Relaxed surfaces of CsSb8Te4Hf12Ge12 (Fmmm)

Miller indices refer to the conventional cell with roughly a = 5.3 Å, b = 15.9 Å, c = 42.7 Å. A slab's termination, or an adsorbate's site, needn't be the most stable one. Unless it was free, the lattice is the bulk crystal's, which may come from another functional.

A (102) slab (5 Cs, 60 Ge, 60 Hf, 40 Sb and 20 Te atoms), relaxed in r2SCAN+rVV10:
185
Lattice="15.9289 0 0 -7.9644 21.9613 0 0 0 28.7302" pbc="T T F"
Te 2.624 3.271 8.135
Te 13.305 3.271 8.135
Sb 7.964 3.521 8.104
Sb 5.291 12.652 8.345
Sb 10.638 12.652 8.345
Sb 0 12.129 8.488
Hf 5.289 4.195 8.684
Hf 10.64 4.195 8.684
Hf 0 4.299 8.685
Hf -2.622 13.07 8.877
Hf 2.622 13.07 8.877
Hf 7.964 13.059 8.917
Ge 4.006 6.593 9.046
Ge 6.649 6.558 9.047
Ge 9.28 6.558 9.047
Ge 11.923 6.593 9.046
Ge -1.35 6.664 9.032
Ge 1.35 6.664 9.032
Cs 0 0.061 9.273
Sb -2.722 9.954 9.291
Sb 2.722 9.954 9.291
Sb 7.964 9.984 9.25
Ge -3.98 15.505 9.305
Ge 3.98 15.505 9.305
Ge 6.669 15.498 9.36
Ge 9.26 15.498 9.36
Ge -1.372 15.508 9.479
Ge 1.372 15.508 9.479
Sb 0 18.388 9.548
Hf 0 9.018 9.746
Hf 5.345 8.907 9.841
Hf 10.584 8.907 9.841
Te -5.334 19.02 9.783
Te 5.334 19.02 9.783
Hf -2.702 17.813 10.298
Hf 2.702 17.813 10.298
Hf 7.964 17.821 10.322
Hf 2.627 4.807 10.844
Hf 13.302 4.807 10.844
Hf 7.964 4.793 10.908
Hf 0 13.665 11.141
Hf 5.311 13.681 11.201
Hf 10.618 13.681 11.201
Sb 0 3.438 11.272
Te 5.269 3.37 11.306
Te 10.66 3.37 11.306
Cs 7.964 0.587 11.513
Ge 4.001 7.143 11.6
Ge 6.616 7.134 11.604
Ge 9.312 7.134 11.604
Ge 11.928 7.143 11.6
Ge -1.314 7.179 11.563
Ge 1.314 7.179 11.563
Sb -2.661 12.49 11.56
Sb 2.661 12.49 11.56
Sb 7.964 12.498 11.601
Sb 0 10.711 12.016
Sb 5.313 10.732 12.016
Sb 10.616 10.732 12.016
Ge -3.996 16.043 11.974
Ge -1.348 16.034 12.018
Ge 1.348 16.034 12.018
Ge 3.996 16.043 11.974
Ge 6.638 16.04 11.991
Ge 9.291 16.04 11.991
Hf -2.659 9.537 12.304
Hf 2.659 9.537 12.304
Hf 7.964 9.532 12.3
Te -2.625 19.776 12.376
Te 2.625 19.776 12.376
Sb 7.964 19.723 12.459
Hf 0 18.409 12.722
Hf -5.328 18.481 12.706
Hf 5.328 18.481 12.706
Hf 0 5.436 13.438
Hf 5.326 5.405 13.477
Hf 10.603 5.405 13.477
Te 2.666 4.144 13.746
Te 13.263 4.144 13.746
Sb 7.964 4.157 13.765
Hf -2.665 14.324 13.861
Hf 2.665 14.324 13.861
Hf 7.964 14.337 13.871
Sb 0 13.235 14.061
Sb 5.315 13.223 14.088
Sb 10.614 13.223 14.088
Ge -1.336 7.81 14.172
Ge 1.336 7.81 14.172
Ge 3.98 7.797 14.181
Ge 6.636 7.807 14.158
Ge 9.293 7.807 14.158
Ge 11.949 7.797 14.181
Cs 0 1.284 14.365
Ge -3.985 16.733 14.549
Ge 3.985 16.733 14.549
Sb -2.649 11.307 14.642
Sb 2.649 11.307 14.642
Ge -1.329 16.723 14.572
Ge 1.329 16.723 14.572
Ge 6.628 16.72 14.558
Ge 9.301 16.72 14.558
Sb 7.964 11.295 14.669
Hf 0 10.193 14.859
Hf 5.299 10.205 14.869
Hf 10.629 10.205 14.869
Te -5.299 20.386 14.984
Sb 0 20.373 14.966
Te 5.299 20.386 14.984
Hf -2.639 19.124 15.254
Hf 2.639 19.124 15.254
Hf 7.964 19.094 15.292
Hf 2.636 6.049 16.025
Hf 13.293 6.049 16.025
Hf 7.964 6.121 16.008
Sb 0 4.806 16.272
Te 5.34 4.754 16.354
Te 10.589 4.754 16.354
Hf -5.306 14.993 16.426
Hf 0 14.997 16.43
Hf 5.306 14.993 16.426
Ge -1.326 8.49 16.739
Ge 1.326 8.49 16.739
Ge 6.617 8.496 16.712
Ge 9.312 8.496 16.712
Sb -2.652 13.798 16.714
Sb 2.652 13.798 16.714
Sb 7.964 13.819 16.714
Ge 3.968 8.487 16.756
Ge 11.961 8.487 16.756
Sb 0 12.032 17.129
Ge -3.963 17.387 17.13
Ge -1.348 17.396 17.126
Ge 1.348 17.396 17.126
Ge 3.963 17.387 17.13
Cs 7.964 1.981 17.217
Sb 5.303 12.04 17.17
Sb 10.626 12.04 17.17
Ge 6.651 17.351 17.167
Ge 9.278 17.351 17.167
Te -2.695 21.159 17.424
Te 2.695 21.159 17.424
Hf -2.654 10.849 17.529
Hf 2.654 10.849 17.529
Sb 7.964 21.092 17.458
Hf 7.964 10.865 17.589
Hf 0 19.737 17.823
Hf -5.337 19.723 17.886
Hf 5.337 19.723 17.886
Hf 0 6.709 18.408
Hf 5.262 6.717 18.432
Hf 10.667 6.717 18.432
Te 2.631 5.51 18.947
Te 13.298 5.51 18.947
Hf -2.619 15.623 18.89
Hf 2.619 15.623 18.89
Hf 7.964 15.511 18.984
Sb 7.964 6.142 19.182
Ge 6.592 9.022 19.251
Ge 9.336 9.022 19.251
Ge -1.296 9.032 19.37
Ge 1.296 9.032 19.37
Ge 3.985 9.025 19.426
Ge 11.944 9.025 19.426
Sb -5.242 14.576 19.439
Sb 5.242 14.576 19.439
Cs 0 2.508 19.457
Sb 0 14.546 19.48
Ge -3.958 17.937 19.684
Ge 3.958 17.937 19.684
Ge 6.614 17.866 19.698
Ge 9.315 17.866 19.698
Ge -1.316 17.971 19.683
Ge 1.316 17.971 19.683
Hf 0 11.471 19.813
Hf 5.343 11.46 19.854
Hf 10.586 11.46 19.854
Hf 7.964 20.23 20.045
Hf -2.675 20.335 20.046
Hf 2.675 20.335 20.046
Sb 7.964 12.401 20.242
Sb -2.674 11.878 20.385
Sb 2.674 11.878 20.385
Sb 0 21.009 20.626
Te -5.34 21.259 20.595
Te 5.34 21.259 20.595

A (101) slab (4 Cs, 48 Ge, 48 Hf, 32 Sb and 16 Te atoms), relaxed in r2SCAN+rVV10 with the first 56 atoms held:
148
Lattice="15.9289 0 0 0 21.4743 0 0 0 26.4031" pbc="T T F"
Sb 2.655 9.953 11.212
Sb 7.964 9.95 11.213
Sb 13.274 9.953 11.212
Hf 0 8.741 11.363
Hf 5.307 8.747 11.363
Hf 10.621 8.747 11.363
Hf 2.642 4.506 11.891
Hf 7.964 4.522 11.889
Hf 13.287 4.506 11.891
Ge 1.332 15.325 11.88
Ge 3.982 15.326 11.881
Ge 6.632 15.326 11.881
Ge 9.297 15.326 11.881
Ge 11.947 15.326 11.881
Ge 14.597 15.325 11.88
Sb 0 3.291 12.043
Te 5.293 3.215 12.052
Te 10.636 3.215 12.052
Cs 7.964 0.328 12.412
Sb 0 18.84 12.781
Te 5.293 18.916 12.771
Te 10.636 18.916 12.771
Ge 1.332 6.806 12.943
Ge 3.982 6.805 12.943
Ge 6.632 6.805 12.942
Ge 9.297 6.805 12.942
Ge 11.947 6.805 12.943
Ge 14.597 6.806 12.943
Hf 2.642 17.625 12.932
Hf 7.964 17.609 12.934
Hf 13.287 17.625 12.932
Hf 0 13.39 13.46
Hf 5.307 13.384 13.461
Hf 10.621 13.384 13.461
Sb 2.655 12.178 13.611
Sb 7.964 12.181 13.611
Sb 13.274 12.178 13.611
Sb 0 10.279 13.848
Sb 5.309 10.282 13.847
Sb 10.619 10.282 13.847
Hf 2.657 9.076 13.998
Hf 7.964 9.07 13.998
Hf 13.272 9.076 13.998
Hf 5.322 4.835 14.526
Hf 10.606 4.835 14.526
Hf 0 4.85 14.524
Ge 1.332 15.654 14.516
Ge 3.982 15.655 14.516
Ge 6.632 15.654 14.515
Ge 9.297 15.654 14.515
Ge 11.947 15.655 14.516
Ge 14.597 15.654 14.516
Te 2.671 3.543 14.687
Te 13.258 3.543 14.687
Sb 7.964 3.619 14.678
Cs 0 0.657 15.047
Sb 2.665 12.196 7.811
Sb 13.264 12.196 7.811
Sb 7.964 11.811 7.937
Sb 5.262 9.403 8.307
Sb 10.667 9.403 8.307
Sb 0 9.471 8.295
Hf 0 12.62 8.428
Hf 5.32 12.6 8.397
Hf 10.609 12.6 8.397
Hf 7.964 8.571 8.846
Sb 7.964 3.531 8.925
Hf 2.63 8.488 8.894
Hf 13.299 8.488 8.894
Te 2.634 3.292 8.96
Te 13.295 3.292 8.96
Ge 1.297 15.031 9.226
Ge 3.991 15.038 9.203
Ge 11.938 15.038 9.203
Ge 14.632 15.031 9.226
Ge 6.598 15.029 9.306
Ge 9.331 15.029 9.306
Hf 0 4.294 9.52
Hf 5.31 4.265 9.515
Hf 10.619 4.265 9.515
Cs 0 0.032 9.834
Sb 7.964 17.973 9.798
Te 2.637 18.515 10.083
Te 13.292 18.515 10.083
Ge 6.654 6.504 10.244
Ge 9.275 6.504 10.244
Ge 1.348 6.5 10.273
Ge 3.967 6.491 10.27
Ge 11.962 6.491 10.27
Ge 14.581 6.5 10.273
Hf 0 17.237 10.408
Hf 5.268 17.26 10.417
Hf 10.661 17.26 10.417
Hf 2.652 13.025 10.764
Hf 7.964 13.032 10.786
Hf 13.277 13.025 10.764
Sb 0 11.831 11.039
Sb 5.302 11.856 11.018
Sb 10.627 11.856 11.018
Sb 7.964 19.337 15.31
Te 2.69 19.366 15.341
Te 13.239 19.366 15.341
Ge 1.338 7.133 15.493
Ge 3.997 7.147 15.525
Ge 6.618 7.136 15.527
Ge 9.31 7.136 15.527
Ge 11.932 7.147 15.525
Ge 14.591 7.133 15.493
Hf 0 17.868 15.54
Hf 5.335 17.893 15.586
Hf 10.594 17.893 15.586
Hf 2.684 13.649 16.03
Hf 13.245 13.649 16.03
Hf 7.964 13.701 15.981
Sb 5.356 12.518 16.323
Sb 10.573 12.518 16.323
Sb 0 12.685 16.353
Hf 0 9.367 16.602
Hf 5.309 9.415 16.566
Hf 10.62 9.415 16.566
Sb 2.629 10.454 16.662
Sb 13.3 10.454 16.662
Hf 7.964 5.216 17.017
Hf 2.731 5.282 17.051
Hf 13.198 5.282 17.051
Ge 6.624 15.84 17.099
Ge 9.304 15.84 17.099
Ge 1.311 15.865 17.139
Ge 3.972 15.851 17.12
Ge 11.957 15.851 17.12
Ge 14.618 15.865 17.139
Te 5.331 3.974 17.394
Te 10.597 3.974 17.394
Sb 7.964 9.928 17.474
Cs 7.964 0.966 17.655
Sb 0 4.648 17.717
Hf 7.964 18.148 17.765
Hf 2.675 18.165 17.817
Hf 13.254 18.165 17.817
Ge 1.352 7.465 18.013
Ge 14.577 7.465 18.013
Ge 6.634 7.372 18.097
Ge 9.295 7.372 18.097
Ge 4.013 7.558 18.086
Ge 11.916 7.558 18.086
Sb 0 18.713 18.502
Te 5.34 19.059 18.476
Te 10.589 19.059 18.476

A (100) slab (4 Cs, 48 Ge, 48 Hf, 32 Sb and 16 Te atoms), relaxed in r2SCAN+rVV10 with the first 74 atoms held:
148
Lattice="15.9289 0 0 7.9644 21.3095 0 0 0 25.6744" pbc="T T F"
Cs 7.964 0 10.845
Te 5.293 2.909 10.845
Te 10.636 2.909 10.845
Sb 15.929 2.985 10.845
Hf 2.642 4.21 10.845
Hf 7.964 4.226 10.845
Hf 13.287 4.21 10.845
Hf 5.307 8.484 10.845
Hf 10.621 8.484 10.845
Hf 15.929 8.478 10.845
Sb 7.964 9.696 10.845
Sb 13.274 9.699 10.845
Sb 18.584 9.699 10.845
Sb 5.309 11.61 10.845
Sb 10.619 11.61 10.845
Sb 15.929 11.613 10.845
Hf 7.964 12.831 10.845
Hf 13.272 12.825 10.845
Hf 18.586 12.825 10.845
Hf 10.606 17.099 10.845
Hf 15.929 17.084 10.845
Hf 21.251 17.099 10.845
Sb 7.964 18.324 10.845
Te 13.258 18.401 10.845
Te 18.6 18.401 10.845
Ge 3.982 6.361 12.173
Ge 6.632 6.362 12.173
Ge 9.297 6.362 12.173
Ge 11.947 6.361 12.173
Ge 14.597 6.362 12.174
Ge 17.261 6.362 12.174
Ge 6.632 14.948 12.174
Ge 9.297 14.948 12.174
Ge 11.947 14.949 12.173
Ge 14.597 14.948 12.173
Ge 17.261 14.948 12.173
Ge 19.911 14.949 12.173
Cs 0 0 13.501
Te 2.671 2.909 13.501
Te 13.258 2.909 13.501
Sb 7.964 2.985 13.501
Hf 5.322 4.21 13.501
Hf 10.606 4.21 13.501
Hf 15.929 4.226 13.501
Hf 7.964 8.478 13.501
Hf 13.272 8.484 13.501
Hf 18.586 8.484 13.501
Sb 5.309 9.699 13.501
Sb 10.619 9.699 13.501
Sb 15.929 9.696 13.501
Sb 7.964 11.613 13.501
Sb 13.274 11.61 13.501
Sb 18.584 11.61 13.501
Hf 5.307 12.825 13.501
Hf 10.621 12.825 13.501
Hf 15.929 12.831 13.501
Hf 7.964 17.084 13.501
Hf 13.287 17.099 13.501
Hf 18.571 17.099 13.501
Sb 15.929 18.324 13.501
Te 10.636 18.401 13.501
Te 21.222 18.401 13.501
Ge 3.982 6.361 14.828
Ge 6.632 6.362 14.829
Ge 9.297 6.362 14.829
Ge 11.947 6.361 14.828
Ge 14.597 6.362 14.828
Ge 17.261 6.362 14.828
Ge 6.632 14.948 14.828
Ge 9.297 14.948 14.828
Ge 11.947 14.949 14.828
Ge 14.597 14.948 14.829
Ge 17.261 14.948 14.829
Ge 19.911 14.949 14.828
Te 2.624 3.356 7.792
Te 13.305 3.356 7.792
Sb 7.964 3.634 7.766
Sb 15.929 8.915 7.771
Sb 7.964 12.394 7.771
Sb 15.929 17.676 7.766
Te 10.588 17.953 7.792
Te 21.269 17.953 7.792
Sb 5.412 9.571 7.886
Sb 10.517 9.571 7.886
Sb 13.377 11.738 7.886
Sb 18.481 11.738 7.886
Cs 0 0 8.128
Hf 13.199 8.622 8.328
Hf 18.658 8.622 8.328
Hf 5.235 12.687 8.328
Hf 10.694 12.687 8.328
Hf 7.964 8.45 8.367
Hf 15.929 12.859 8.367
Hf 5.303 4.261 8.455
Hf 10.626 4.261 8.455
Hf 15.929 4.311 8.467
Hf 7.964 16.999 8.467
Hf 13.267 17.048 8.455
Hf 18.591 17.048 8.455
Ge 3.977 6.392 9.477
Ge 6.638 6.352 9.509
Ge 9.291 6.352 9.509
Ge 11.952 6.392 9.477
Ge 14.573 6.422 9.485
Ge 17.285 6.422 9.485
Ge 6.609 14.887 9.485
Ge 9.32 14.887 9.485
Ge 11.942 14.917 9.477
Ge 19.916 14.917 9.477
Ge 14.603 14.957 9.509
Ge 17.255 14.957 9.509
Cs 7.964 0 15.977
Hf 7.964 4.263 16.035
Hf 15.929 17.046 16.035
Hf 2.734 4.318 16.085
Hf 13.195 4.318 16.085
Hf 15.929 8.424 16.097
Hf 5.272 8.509 16.112
Hf 10.657 8.509 16.112
Hf 13.237 12.801 16.112
Hf 18.621 12.801 16.112
Hf 7.964 12.886 16.097
Hf 10.698 16.991 16.085
Hf 21.159 16.991 16.085
Te 5.334 2.99 16.245
Te 10.594 2.99 16.245
Te 13.299 18.32 16.245
Te 18.559 18.32 16.245
Sb 13.339 9.663 16.263
Sb 18.519 9.663 16.263
Sb 5.375 11.646 16.263
Sb 10.554 11.646 16.263
Sb 15.929 3.639 16.686
Sb 7.964 17.67 16.686
Sb 7.964 8.894 17.04
Sb 15.929 12.415 17.04
Ge 6.63 6.278 17.389
Ge 9.298 6.278 17.389
Ge 14.583 6.379 17.372
Ge 17.275 6.379 17.372
Ge 3.999 6.459 17.411
Ge 11.93 6.459 17.411
Ge 6.619 14.93 17.372
Ge 9.31 14.93 17.372
Ge 11.963 14.851 17.411
Ge 19.894 14.851 17.411
Ge 14.595 15.032 17.389
Ge 17.263 15.032 17.389

A (031) slab (4 Cs, 48 Ge, 48 Hf, 32 Sb and 16 Te atoms), relaxed in r2SCAN+rVV10 with the first 58 atoms held:
148
Lattice="5.3108 0 0 0 64.4226 0 0 0 26.5745" pbc="T T F"
Hf 2.655 39.083 11.347
Hf 2.655 60.571 11.332
Ge 1.328 6.804 11.355
Ge 3.983 6.804 11.355
Hf 2.655 17.626 11.358
Ge 1.327 28.279 11.35
Ge 3.984 28.279 11.35
Ge 1.328 49.754 11.36
Ge 3.983 49.754 11.36
Hf 0 13.383 11.871
Hf 0 34.863 11.873
Hf 0 56.332 11.875
Sb 2.655 12.177 12.023
Sb 2.655 33.655 12.023
Sb 2.655 55.126 12.024
Sb 0 10.281 12.26
Sb 0 31.753 12.26
Sb 0 53.23 12.26
Hf 2.655 9.075 12.408
Hf 2.655 30.544 12.411
Hf 2.655 52.024 12.412
Ge 1.327 15.653 12.923
Ge 3.984 15.653 12.923
Hf 0 26.324 12.936
Ge 1.328 37.128 12.933
Ge 3.983 37.128 12.933
Hf 0 47.781 12.926
Ge 1.328 58.603 12.928
Ge 3.983 58.603 12.928
Hf 0 4.836 12.951
Te 2.655 3.541 13.083
Sb 2.655 25.093 13.09
Te 2.655 46.493 13.116
Cs 0 22.131 13.459
Sb 2.655 19.168 13.828
Te 2.655 40.72 13.835
Te 2.655 62.191 13.802
Ge 1.328 7.133 13.985
Ge 3.983 7.133 13.985
Hf 0 17.937 13.981
Ge 1.327 28.608 13.994
Ge 3.984 28.608 13.994
Hf 0 39.425 13.967
Ge 1.328 50.081 13.99
Ge 3.983 50.081 13.99
Hf 0 60.903 13.992
Hf 2.655 13.717 14.507
Hf 2.655 35.186 14.51
Hf 2.655 56.66 14.506
Sb 0 12.509 14.658
Sb 0 33.98 14.658
Sb 0 55.454 14.658
Sb 2.655 10.607 14.895
Sb 2.655 32.084 14.894
Sb 2.655 53.558 14.894
Hf 0 9.398 15.045
Hf 0 30.878 15.047
Hf 0 52.352 15.042
Te 2.655 18.081 8.242
Te 2.655 39.649 8.261
Sb 2.655 61.125 8.282
Cs 0 64.413 8.398
Sb 2.655 9.076 8.691
Sb 2.655 30.581 8.744
Ge 1.312 6.502 8.767
Ge 3.999 6.502 8.767
Ge 1.319 27.981 8.754
Ge 3.992 27.981 8.754
Ge 1.36 49.412 8.812
Ge 3.95 49.412 8.812
Hf 0 17.332 9.044
Sb 0 55.091 9.032
Sb 0 11.876 9.12
Sb 0 33.365 9.121
Hf 0 38.882 9.098
Hf 0 60.331 9.056
Hf 2.655 13.059 9.417
Hf 2.655 34.533 9.418
Hf 2.655 55.983 9.421
Sb 2.655 52.689 9.471
Hf 0 51.676 9.804
Hf 0 8.847 9.872
Hf 0 30.314 9.871
Sb 0 46.709 9.898
Ge 1.332 15.325 10.248
Ge 3.979 15.325 10.248
Te 0 3.328 10.299
Te 0 24.865 10.279
Ge 1.337 36.805 10.256
Ge 3.974 36.805 10.256
Ge 1.337 58.282 10.266
Ge 3.974 58.282 10.266
Hf 2.655 4.628 10.39
Hf 2.655 26.058 10.407
Cs 2.655 43.304 10.52
Hf 2.655 47.564 10.464
Te 0 19.032 11.203
Sb 0 40.54 11.269
Te 0 62.004 11.281
Hf 2.655 5.172 15.543
Ge 1.317 15.948 15.546
Ge 3.994 15.948 15.546
Hf 2.655 26.656 15.547
Ge 1.321 37.428 15.502
Ge 3.989 37.428 15.502
Hf 2.655 48.131 15.545
Ge 1.312 58.888 15.492
Ge 3.999 58.888 15.492
Sb 0 3.714 15.632
Te 0 25.238 15.713
Te 0 46.663 15.703
Hf 2.655 61.078 16.441
Cs 2.655 0.954 16.48
Hf 2.655 18.176 16.501
Hf 2.655 39.618 16.534
Te 0 19.368 16.642
Te 0 40.83 16.595
Ge 1.356 50.403 16.618
Ge 3.955 50.403 16.618
Ge 1.335 7.447 16.67
Ge 3.975 7.447 16.67
Ge 1.331 28.94 16.662
Ge 3.98 28.94 16.662
Sb 0 61.94 17.008
Hf 0 13.926 17.051
Hf 0 35.445 17.071
Hf 0 56.985 17.119
Hf 2.655 9.718 17.498
Hf 2.655 31.196 17.502
Hf 2.655 52.704 17.507
Sb 2.655 56.001 17.453
Hf 0 5.371 17.81
Sb 0 10.893 17.791
Sb 0 32.309 17.798
Hf 0 48.405 17.848
Sb 0 53.699 17.816
Hf 0 26.934 17.871
Sb 2.655 34.937 17.854
Ge 1.323 37.708 18.061
Ge 3.988 37.708 18.061
Ge 1.365 59.23 18.057
Ge 3.946 59.23 18.057
Sb 2.655 13.678 18.189
Ge 1.318 16.266 18.151
Ge 3.993 16.266 18.151
Te 2.655 4.599 18.638
Te 2.655 26.188 18.671
Sb 2.655 48.161 18.696
